Relaxed structures: Pbca PdS2(001) on Pa-3 RuS2(100)

1 cell of PdS2(001) on 1 of RuS2(100), with [100] along [010]; the film is strained by +2.5% and +1.1% in the plane and −4.1% along its normal. The learned potential PET-MAD placed the film on the substrate, for up to three pairs of terminations. DFT then relaxed up to 6 Å on each side of the interface, with the rest of the substrate held and the rest of the film rigid, and the same atoms of each slab alone.

The interface (12 Pd, 16 Ru and 56 S atoms), relaxed in r2SCAN+rVV10:
84
Lattice="5.6178 0 0 0 5.6178 0 0 0 56" pbc="T T F"
S 4.988 0.564 7.04
S 3.441 3.375 7.044
Ru 5.586 2.696 7.741
Ru 2.845 5.503 7.743
S 2.179 2.099 8.246
S 0.631 4.908 8.248
S 4.995 2.156 9.811
S 3.435 4.965 9.814
Ru 2.824 2.804 10.455
Ru 5.607 5.613 10.454
S 2.17 0.631 11.095
S 0.641 3.44 11.094
S 4.989 0.629 12.638
S 3.438 3.438 12.638
Ru 2.809 0 13.267
Ru 0 2.809 13.267
S 2.18 2.18 13.895
S 0.629 4.989 13.895
S 4.989 2.18 15.447
S 3.438 4.989 15.447
Ru 0 0 16.075
Ru 2.809 2.809 16.075
S 2.18 0.629 16.704
S 0.629 3.438 16.704
S 4.989 0.629 18.256
S 3.438 3.438 18.256
Ru 2.809 0 18.884
Ru 0 2.809 18.884
S 2.18 2.18 19.513
S 0.629 4.989 19.513
S 4.989 2.18 21.064
S 3.438 4.989 21.064
Ru 0 0 21.693
Ru 2.809 2.809 21.693
S 2.18 0.629 22.322
S 0.629 3.438 22.322
S 4.984 0.629 23.869
S 3.443 3.438 23.869
Ru 5.614 2.802 24.496
Ru 2.812 5.611 24.496
S 2.188 2.18 25.129
S 0.621 4.989 25.129
S 5.002 2.159 26.695
S 3.425 4.967 26.695
Ru 2.807 2.771 27.312
Ru 0.001 5.58 27.312
S 2.162 0.615 27.854
S 0.646 3.425 27.854
S 5.052 0.344 29.636
S 3.374 3.154 29.636
Pd 0.022 2.536 30.269
Pd 2.786 5.345 30.269
S 2.225 1.952 30.931
S 0.583 4.76 30.931
S 5.013 2.072 33.34
S 3.414 4.883 33.342
Pd 2.813 2.695 33.932
Pd 5.615 5.503 33.933
S 2.203 0.508 34.51
S 0.607 3.314 34.507
S 5.013 0.513 36.97
S 3.417 3.316 36.969
Pd 0 2.698 37.546
Pd 2.808 5.505 37.546
S 2.201 2.076 38.125
S 0.606 4.883 38.123
S 5.008 2.073 40.591
S 3.414 4.879 40.591
Pd 2.809 2.694 41.168
Pd 5.617 5.503 41.166
S 2.203 0.508 41.745
S 0.607 3.314 41.742
S 5.013 0.513 44.205
S 3.417 3.316 44.204
Pd 0 2.698 44.781
Pd 2.808 5.505 44.781
S 2.203 2.074 45.355
S 0.608 4.884 45.354
S 5.009 2.081 47.815
S 3.417 4.891 47.814
Pd 2.797 2.701 48.348
Pd 0.009 5.51 48.345
S 2.202 0.521 48.966
S 0.604 3.33 48.965

The strained slab of Pbca PdS2(001) alone (12 Pd and 24 S atoms), relaxed in r2SCAN+rVV10:
36
Lattice="5.6178 0 0 0 5.6178 0 0 0 33.6" pbc="T T F"
S 5.009 0.526 7.159
S 3.424 3.335 7.159
Pd 5.607 2.702 7.787
Pd 2.826 5.51 7.786
S 2.204 2.08 8.317
S 0.611 4.889 8.318
S 5.012 2.083 10.791
S 3.418 4.893 10.794
Pd 2.809 2.707 11.368
Pd 0.003 5.515 11.369
S 2.204 0.522 11.953
S 0.608 3.329 11.95
S 5.014 0.528 14.413
S 3.418 3.33 14.412
Pd 0.002 2.712 14.989
Pd 2.81 5.519 14.989
S 2.202 2.091 15.568
S 0.608 4.897 15.566
S 5.01 2.087 18.034
S 3.415 4.893 18.034
Pd 2.811 2.708 18.611
Pd 0.001 5.517 18.608
S 2.204 0.522 19.188
S 0.608 3.329 19.185
S 5.014 0.528 21.648
S 3.418 3.33 21.647
Pd 0.002 2.712 22.224
Pd 2.81 5.519 22.224
S 2.204 2.088 22.798
S 0.61 4.898 22.797
S 5.01 2.095 25.258
S 3.418 4.905 25.257
Pd 2.799 2.715 25.791
Pd 0.011 5.524 25.788
S 2.203 0.535 26.409
S 0.606 3.345 26.408
